Relaxed structures: I4/mcm Zr2Ni(110) on Pmmn Cu3Al(100)

2 cells of Zr2Ni(110) on 2 of Cu3Al(100), with [001] along [010]; the film is strained by −1.4% and −2.6% in the plane and +2.5% along its normal. The learned potential PET-MAD placed the film on the substrate, for up to three pairs of terminations. DFT then relaxed up to 6 Å on each side of the interface, with the rest of the substrate held and the rest of the film rigid, and the same atoms of each slab alone.

The interface (12 Al, 36 Cu, 12 Ni and 24 Zr atoms), relaxed in r2SCAN+rVV10:
84
Lattice="0 5.0961 0 -8.9964 0 0 0 0 38.4" pbc="T T F"
Al -5.239 2.546 6.62
Al -0.741 2.546 6.62
Cu -7.488 1.272 6.713
Cu -2.99 1.272 6.713
Cu -7.492 3.82 6.713
Cu -2.994 3.82 6.713
Cu -5.243 5.094 6.712
Cu -0.745 5.094 6.712
Al -8.262 0 8.777
Al -3.764 0 8.777
Cu -6.018 1.283 8.787
Cu -1.52 1.283 8.787
Cu -8.276 2.546 8.79
Cu -3.778 2.546 8.79
Cu -6.02 3.812 8.785
Cu -1.522 3.812 8.785
Cu -7.493 1.27 10.856
Cu -2.995 1.27 10.856
Al -5.253 2.549 10.858
Al -0.755 2.549 10.858
Cu -7.493 3.824 10.856
Cu -2.994 3.824 10.856
Cu -5.249 5.095 10.853
Cu -0.75 5.095 10.853
Cu -6.024 1.281 12.937
Cu -1.518 1.27 12.925
Cu -8.255 2.547 12.928
Cu -3.756 2.547 12.936
Cu -6.025 3.813 12.937
Cu -1.518 3.824 12.926
Al -3.773 5.095 12.919
Al -8.263 5.095 12.951
Cu -7.495 1.262 15.045
Cu -2.984 1.271 15.001
Al -0.749 2.546 14.97
Cu -7.495 3.83 15.046
Cu -2.984 3.821 15.001
Cu -5.259 5.094 14.982
Al -5.203 2.546 15.054
Cu -0.723 5.094 15.066
Al -3.816 5.092 17.004
Cu -6.065 1.268 17.072
Cu -1.559 1.28 17.063
Cu -8.308 2.545 17.052
Cu -6.066 3.821 17.072
Cu -1.558 3.809 17.063
Al -8.324 5.092 18.011
Cu -3.786 2.544 18.13
Zr -6.841 2.543 19.455
Zr -0.759 2.543 19.476
Zr -5.294 5.091 19.494
Zr -2.299 5.091 19.484
Zr -3.806 2.543 20.908
Zr -8.3 5.091 20.954
Ni -6.043 1.275 21.765
Ni -1.568 1.274 21.766
Ni -6.043 3.81 21.765
Ni -1.567 3.811 21.766
Zr -8.305 2.542 22.592
Zr -3.806 5.09 22.588
Zr -5.276 2.542 24.117
Zr -2.337 2.542 24.118
Zr -6.83 5.09 24.116
Zr -0.78 5.09 24.114
Zr -8.303 2.542 25.634
Zr -3.805 5.09 25.634
Ni -6.053 1.267 26.463
Ni -1.557 1.267 26.464
Ni -6.055 3.815 26.464
Ni -1.555 3.815 26.463
Zr -3.805 2.543 27.3
Zr -8.303 5.091 27.3
Zr -6.835 2.54 28.844
Zr -0.78 2.541 28.847
Zr -5.278 5.089 28.847
Zr -2.337 5.088 28.844
Zr -3.814 2.54 30.264
Zr -8.313 5.088 30.264
Ni -1.559 1.271 31.149
Ni -6.057 3.819 31.149
Ni -6.06 1.267 31.15
Ni -1.562 3.815 31.15
Zr -8.301 2.544 31.826
Zr -3.803 5.092 31.826

The strained slab of I4/mcm Zr2Ni(110) alone (12 Ni and 24 Zr atoms), relaxed in r2SCAN+rVV10:
36
Lattice="0 5.0961 0 -8.9964 0 0 0 0 25.6" pbc="T T F"
Zr -6.912 2.537 6.677
Zr -0.691 2.538 6.677
Zr -5.189 5.086 6.677
Zr -2.414 5.085 6.674
Zr -3.801 2.538 7.927
Zr -8.3 5.086 7.929
Ni -6.05 1.264 8.874
Ni -1.552 1.264 8.873
Ni -6.05 3.812 8.873
Ni -1.552 3.812 8.874
Zr -8.299 2.538 9.679
Zr -3.8 5.086 9.678
Zr -5.275 2.538 11.193
Zr -2.324 2.538 11.193
Zr -6.822 5.086 11.193
Zr -0.777 5.086 11.193
Zr -8.297 2.538 12.718
Zr -3.799 5.086 12.718
Ni -6.048 1.263 13.547
Ni -1.551 1.263 13.548
Ni -6.049 3.811 13.548
Ni -1.549 3.811 13.547
Zr -3.799 2.539 14.384
Zr -8.298 5.087 14.384
Zr -6.829 2.536 15.928
Zr -0.774 2.537 15.93
Zr -5.272 5.085 15.93
Zr -2.331 5.084 15.928
Zr -3.809 2.536 17.347
Zr -8.307 5.084 17.347
Ni -6.054 1.263 18.234
Ni -1.553 1.267 18.233
Ni -6.051 3.815 18.233
Ni -1.556 3.811 18.234
Zr -8.296 2.54 18.91
Zr -3.797 5.088 18.91

The interface (12 Al, 36 Cu, 12 Ni and 24 Zr atoms), relaxed in r2SCAN+rVV10:
84
Lattice="0 5.0961 0 -8.9964 0 0 0 0 38.4" pbc="T T F"
Cu -7.488 1.272 7.042
Cu -2.99 1.272 7.042
Al -5.239 2.546 6.95
Al -0.741 2.546 6.95
Cu -7.492 3.82 7.043
Cu -2.994 3.82 7.043
Cu -5.243 5.094 7.042
Cu -0.745 5.094 7.042
Al -8.262 0 9.107
Al -3.764 0 9.107
Cu -6.018 1.283 9.117
Cu -1.52 1.283 9.117
Cu -8.276 2.546 9.12
Cu -3.778 2.546 9.12
Cu -6.02 3.812 9.114
Cu -1.522 3.812 9.114
Cu -7.493 1.27 11.186
Cu -2.995 1.27 11.186
Al -5.253 2.549 11.188
Al -0.755 2.549 11.188
Cu -7.493 3.824 11.186
Cu -2.994 3.824 11.186
Cu -5.249 5.095 11.183
Cu -0.75 5.095 11.183
Cu -6.035 1.281 13.266
Cu -1.532 1.268 13.259
Cu -8.248 2.546 13.263
Cu -3.757 2.546 13.271
Cu -6.035 3.81 13.266
Cu -1.532 3.824 13.26
Al -8.27 5.094 13.292
Al -3.767 5.094 13.26
Al -0.746 2.544 15.264
Cu -5.262 5.092 15.278
Cu -7.506 1.256 15.393
Cu -2.991 1.276 15.369
Al -5.22 2.544 15.357
Cu -7.506 3.832 15.395
Cu -2.992 3.812 15.367
Cu -0.737 5.093 15.386
Cu -6.023 1.239 17.364
Cu -1.531 1.315 17.396
Cu -8.364 2.539 17.409
Cu -6.024 3.842 17.369
Cu -1.53 3.766 17.389
Al -3.899 5.088 17.375
Cu -3.735 2.54 17.651
Al -8.264 5.087 17.723
Zr -6.758 2.533 19.508
Ni -4.539 1.221 19.619
Ni -4.54 3.847 19.622
Zr -2.199 5.08 19.555
Ni -0.037 1.306 19.665
Ni -0.036 3.762 19.663
Zr -2.344 2.532 20.703
Zr -6.786 5.081 20.724
Zr -8.282 2.533 22.224
Zr -5.295 2.532 22.23
Zr -3.791 5.081 22.22
Zr -0.78 5.08 22.251
Zr -2.293 2.532 23.765
Zr -6.783 5.08 23.768
Ni -4.544 1.258 24.577
Ni -0.044 1.257 24.576
Ni -4.542 3.805 24.576
Ni -0.046 3.805 24.577
Zr -6.791 2.533 25.404
Zr -2.293 5.081 25.404
Zr -3.775 2.531 26.929
Zr -0.814 2.531 26.93
Zr -8.274 5.079 26.929
Zr -5.312 5.079 26.93
Zr -6.797 2.532 28.465
Zr -2.299 5.08 28.465
Ni -4.549 1.259 29.256
Ni -0.052 1.259 29.256
Ni -4.55 3.807 29.256
Ni -0.051 3.807 29.256
Zr -2.301 2.532 30.245
Zr -6.8 5.08 30.245
Zr -8.199 2.533 31.429
Zr -5.401 2.533 31.431
Zr -3.701 5.081 31.429
Zr -0.903 5.081 31.431

The strained slab of I4/mcm Zr2Ni(110) alone (12 Ni and 24 Zr atoms), relaxed in r2SCAN+rVV10:
36
Lattice="0 5.0961 0 -8.9964 0 0 0 0 25.6" pbc="T T F"
Zr -6.861 2.526 6.759
Zr -2.363 5.074 6.759
Ni -4.612 1.252 7.331
Ni -0.114 1.252 7.331
Ni -4.612 3.801 7.331
Ni -0.114 3.8 7.331
Zr -2.363 2.526 8.279
Zr -6.861 5.074 8.279
Zr -8.336 2.526 9.687
Zr -5.385 2.526 9.687
Zr -3.838 5.074 9.687
Zr -0.887 5.074 9.687
Zr -2.363 2.526 11.253
Zr -6.861 5.074 11.253
Ni -4.612 1.251 12.055
Ni -0.113 1.251 12.053
Ni -4.611 3.799 12.053
Ni -0.114 3.799 12.055
Zr -6.859 2.527 12.881
Zr -2.361 5.075 12.881
Zr -3.844 2.525 14.407
Zr -0.882 2.525 14.408
Zr -8.342 5.073 14.407
Zr -5.381 5.072 14.408
Zr -6.866 2.526 15.942
Zr -2.367 5.074 15.942
Ni -4.617 1.253 16.733
Ni -0.12 1.253 16.734
Ni -4.618 3.801 16.734
Ni -0.119 3.801 16.733
Zr -2.37 2.526 17.723
Zr -6.868 5.074 17.723
Zr -8.267 2.527 18.907
Zr -5.469 2.527 18.909
Zr -3.769 5.075 18.907
Zr -0.971 5.075 18.909
